Relaxed surfaces of TaCNbIn (P63/mmc)

Miller indices refer to the conventional cell with roughly a = 3.1 Å, c = 30.0 Å. A slab's termination, or an adsorbate's site, needn't be the most stable one. Unless it was free, the lattice is the bulk crystal's, which may come from another functional.

A (0001) slab with H added as an adsorbate (C16HIn16Nb16Ta16), relaxed in RPBE with the first 32 atoms held:
65
Lattice="6.3658 0 0 -3.1829 5.5129 0 0 0 42.3917" pbc="T T F"
In 1.591 0.919 6.158
In 4.774 0.919 6.158
In 0 3.675 6.158
In 3.183 3.675 6.158
Nb 0 1.838 8.66
Nb 3.183 1.838 8.66
Nb -1.591 4.594 8.66
Nb 1.591 4.594 8.66
C 0 0 9.899
C 3.183 0 9.899
C -1.591 2.756 9.899
C 1.591 2.756 9.899
Ta 1.591 0.919 11.107
Ta 4.774 0.919 11.107
Ta 0 3.675 11.107
Ta 3.183 3.675 11.107
Ta 0 1.838 13.594
Ta 3.183 1.838 13.594
Ta -1.591 4.594 13.594
Ta 1.591 4.594 13.594
C 0 0 14.814
C 3.183 0 14.814
C -1.591 2.756 14.814
C 1.591 2.756 14.814
Nb 1.591 0.919 16.049
Nb 4.774 0.919 16.049
Nb 0 3.675 16.049
Nb 3.183 3.675 16.049
In 0 1.838 18.495
In 3.183 1.838 18.495
In -1.591 4.594 18.495
In 1.591 4.594 18.495
In 0 1.838 21.404
In 3.183 1.838 21.404
In -1.591 4.594 21.404
In 1.591 4.594 21.404
Nb 1.591 0.919 23.856
Nb 4.774 0.919 23.854
Nb 0 3.675 23.854
Nb 3.183 3.675 23.854
C 0 0 25.085
C 3.183 0 25.085
C -1.591 2.756 25.086
C 1.591 2.757 25.085
Ta 0 1.838 26.301
Ta 3.183 1.838 26.301
Ta -1.591 4.594 26.301
Ta 1.591 4.594 26.299
Ta 1.591 0.919 28.787
Ta 4.774 0.923 28.792
Ta -0.003 3.673 28.792
Ta 3.186 3.673 28.792
C -1.591 2.756 30.014
C 1.591 2.758 29.99
C 0.001 5.512 29.99
C 3.181 5.512 29.99
Nb 0.019 1.827 31.24
Nb 3.164 1.827 31.24
Nb -1.591 4.616 31.24
Nb 1.591 4.594 31.209
In 4.774 0.952 33.667
In -0.029 3.659 33.667
In 3.212 3.659 33.667
In 1.591 0.919 33.782
H 1.591 0.919 35.53

A (0001) slab with H added as an adsorbate (C16HIn16Nb16Ta16), relaxed in RPBE with the first 32 atoms held:
65
Lattice="6.3658 0 0 -3.1829 5.5129 0 0 0 42.3917" pbc="T T F"
In 1.591 0.919 6.158
In 4.774 0.919 6.158
In 0 3.675 6.158
In 3.183 3.675 6.158
Nb 0 1.838 8.66
Nb 3.183 1.838 8.66
Nb -1.591 4.594 8.66
Nb 1.591 4.594 8.66
C 0 0 9.899
C 3.183 0 9.899
C -1.591 2.756 9.899
C 1.591 2.756 9.899
Ta 1.591 0.919 11.107
Ta 4.774 0.919 11.107
Ta 0 3.675 11.107
Ta 3.183 3.675 11.107
Ta 0 1.838 13.594
Ta 3.183 1.838 13.594
Ta -1.591 4.594 13.594
Ta 1.591 4.594 13.594
C 0 0 14.814
C 3.183 0 14.814
C -1.591 2.756 14.814
C 1.591 2.756 14.814
Nb 1.591 0.919 16.049
Nb 4.774 0.919 16.049
Nb 0 3.675 16.049
Nb 3.183 3.675 16.049
In 0 1.838 18.495
In 3.183 1.838 18.495
In -1.591 4.594 18.495
In 1.591 4.594 18.495
In 0.011 1.844 21.411
In 3.194 1.844 21.411
In -1.58 4.601 21.411
In 1.603 4.601 21.411
Nb 1.602 0.925 23.862
Nb 4.785 0.925 23.86
Nb 0.011 3.681 23.862
Nb 3.193 3.681 23.858
C 0.01 0.006 25.092
C 3.194 0.006 25.092
C -1.581 2.762 25.092
C 1.602 2.762 25.092
Ta 0.01 1.844 26.308
Ta 3.193 1.845 26.307
Ta -1.581 4.6 26.307
Ta 1.603 4.6 26.307
Ta 1.612 0.927 28.794
Ta 4.793 0.93 28.796
Ta 0.017 3.689 28.794
Ta 3.206 3.689 28.806
C 0.016 0.016 30.012
C 3.195 0.007 30
C -1.57 2.762 30.012
C 1.623 2.774 29.996
Nb 3.198 1.83 31.244
Nb 0.044 1.863 31.207
Nb 1.592 4.611 31.244
Nb -1.584 4.598 31.261
In 4.969 1.031 33.68
In 3.21 3.691 33.709
In 1.71 0.923 33.78
In 0.063 3.776 33.78
H -0.468 5.243 35.098

A (0001) slab with H added as an adsorbate (C16HIn16Nb16Ta16), relaxed in RPBE with the first 32 atoms held:
65
Lattice="6.3658 0 0 -3.1829 5.5129 0 0 0 42.3917" pbc="T T F"
In 1.591 0.919 6.158
In 4.774 0.919 6.158
In 0 3.675 6.158
In 3.183 3.675 6.158
Nb 0 1.838 8.66
Nb 3.183 1.838 8.66
Nb -1.591 4.594 8.66
Nb 1.591 4.594 8.66
C 0 0 9.899
C 3.183 0 9.899
C -1.591 2.756 9.899
C 1.591 2.756 9.899
Ta 1.591 0.919 11.107
Ta 4.774 0.919 11.107
Ta 0 3.675 11.107
Ta 3.183 3.675 11.107
Ta 0 1.838 13.594
Ta 3.183 1.838 13.594
Ta -1.591 4.594 13.594
Ta 1.591 4.594 13.594
C 0 0 14.814
C 3.183 0 14.814
C -1.591 2.756 14.814
C 1.591 2.756 14.814
Nb 1.591 0.919 16.049
Nb 4.774 0.919 16.049
Nb 0 3.675 16.049
Nb 3.183 3.675 16.049
In 0 1.838 18.495
In 3.183 1.838 18.495
In -1.591 4.594 18.495
In 1.591 4.594 18.495
In 0 1.838 21.405
In 3.183 1.838 21.404
In -1.591 4.594 21.405
In 1.591 4.594 21.405
Nb 1.591 0.919 23.855
Nb 4.775 0.919 23.855
Nb 0 3.675 23.853
Nb 3.183 3.676 23.855
C 0 0 25.087
C -1.591 2.757 25.087
C 1.591 2.757 25.087
C 0 5.512 25.087
Ta 0 1.838 26.302
Ta 3.183 1.838 26.302
Ta -1.591 4.594 26.302
Ta 1.591 4.594 26.302
Ta 1.599 0.923 28.787
Ta 4.767 0.923 28.787
Ta 0 3.675 28.812
Ta 3.183 3.667 28.787
C 0 0 29.926
C 3.183 0 30.013
C -1.591 2.756 30.013
C 1.591 2.756 30.013
Nb 0 1.807 31.242
Nb 3.183 1.838 31.232
Nb -1.618 4.609 31.242
Nb 1.618 4.609 31.242
H 0 0 32.205
In 0 3.675 33.763
In 1.616 0.933 33.918
In 4.75 0.933 33.918
In 3.183 3.647 33.918

A (0001) slab with O added as an adsorbate (C16In16Nb16OTa16), relaxed in RPBE with the first 32 atoms held:
65
Lattice="6.3658 0 0 -3.1829 5.5129 0 0 0 42.3917" pbc="T T F"
In 1.591 0.919 6.158
In 4.774 0.919 6.158
In 0 3.675 6.158
In 3.183 3.675 6.158
Nb 0 1.838 8.66
Nb 3.183 1.838 8.66
Nb -1.591 4.594 8.66
Nb 1.591 4.594 8.66
C 0 0 9.899
C 3.183 0 9.899
C -1.591 2.756 9.899
C 1.591 2.756 9.899
Ta 1.591 0.919 11.107
Ta 4.774 0.919 11.107
Ta 0 3.675 11.107
Ta 3.183 3.675 11.107
Ta 0 1.838 13.594
Ta 3.183 1.838 13.594
Ta -1.591 4.594 13.594
Ta 1.591 4.594 13.594
C 0 0 14.814
C 3.183 0 14.814
C -1.591 2.756 14.814
C 1.591 2.756 14.814
Nb 1.591 0.919 16.049
Nb 4.774 0.919 16.049
Nb 0 3.675 16.049
Nb 3.183 3.675 16.049
In 0 1.838 18.495
In 3.183 1.838 18.495
In -1.591 4.594 18.495
In 1.591 4.594 18.495
In -0.001 1.837 21.405
In 3.183 1.837 21.405
In -1.591 4.594 21.403
In 1.591 4.595 21.405
Nb 1.591 0.919 23.855
Nb 4.774 0.919 23.853
Nb 0 3.675 23.855
Nb 3.183 3.675 23.855
C 0 0 25.086
C 3.183 0 25.086
C -1.591 2.756 25.086
C 1.591 2.756 25.085
Ta 0.001 1.838 26.3
Ta 3.182 1.838 26.3
Ta -1.591 4.594 26.303
Ta 1.591 4.593 26.3
Ta 1.591 0.92 28.79
Ta 4.774 0.919 28.796
Ta 0.001 3.675 28.79
Ta 3.182 3.675 28.79
C 3.189 0.004 29.999
C 6.36 0.004 29.999
C 4.774 2.749 29.999
C 1.591 2.756 29.996
Nb 0.002 1.839 31.239
Nb 3.181 1.839 31.239
Nb -1.591 4.594 31.203
Nb 1.591 4.592 31.239
In 1.591 0.942 33.713
In 4.774 0.919 33.678
In 0.02 3.664 33.713
In 3.163 3.664 33.713
O -1.591 4.594 34.887

A (0001) slab with O added as an adsorbate (C16In16Nb16OTa16), relaxed in RPBE with the first 32 atoms held:
65
Lattice="6.3658 0 0 -3.1829 5.5129 0 0 0 42.3917" pbc="T T F"
In 1.591 0.919 6.158
In 4.774 0.919 6.158
In 0 3.675 6.158
In 3.183 3.675 6.158
Nb 0 1.838 8.66
Nb 3.183 1.838 8.66
Nb -1.591 4.594 8.66
Nb 1.591 4.594 8.66
C 0 0 9.899
C 3.183 0 9.899
C -1.591 2.756 9.899
C 1.591 2.756 9.899
Ta 1.591 0.919 11.107
Ta 4.774 0.919 11.107
Ta 0 3.675 11.107
Ta 3.183 3.675 11.107
Ta 0 1.838 13.594
Ta 3.183 1.838 13.594
Ta -1.591 4.594 13.594
Ta 1.591 4.594 13.594
C 0 0 14.814
C 3.183 0 14.814
C -1.591 2.756 14.814
C 1.591 2.756 14.814
Nb 1.591 0.919 16.049
Nb 4.774 0.919 16.049
Nb 0 3.675 16.049
Nb 3.183 3.675 16.049
In 0 1.838 18.495
In 3.183 1.838 18.495
In -1.591 4.594 18.495
In 1.591 4.594 18.495
In 0 1.838 21.403
In 3.183 1.838 21.407
In -1.591 4.594 21.403
In 1.591 4.594 21.403
Nb 1.591 0.918 23.858
Nb 4.775 0.918 23.858
Nb 0 3.675 23.856
Nb 3.183 3.676 23.858
C 0 0 25.088
C 3.183 0 25.085
C -1.591 2.757 25.085
C 1.591 2.757 25.085
Ta 0 1.839 26.302
Ta 3.183 1.838 26.299
Ta -1.591 4.594 26.302
Ta 1.591 4.594 26.302
Ta 1.594 0.92 28.795
Ta 4.772 0.92 28.795
Ta 0 3.675 28.803
Ta 3.183 3.673 28.795
C 0 0 30
C 3.183 0.005 30.01
C 1.596 2.754 30.01
C 4.77 2.754 30.01
Nb 0 1.832 31.235
Nb 3.183 1.838 31.247
Nb -1.596 4.597 31.235
Nb 1.596 4.597 31.235
In 1.583 0.914 33.743
In 4.783 0.914 33.743
In 0 3.675 33.663
In 3.183 3.685 33.743
O 0 0 34.967
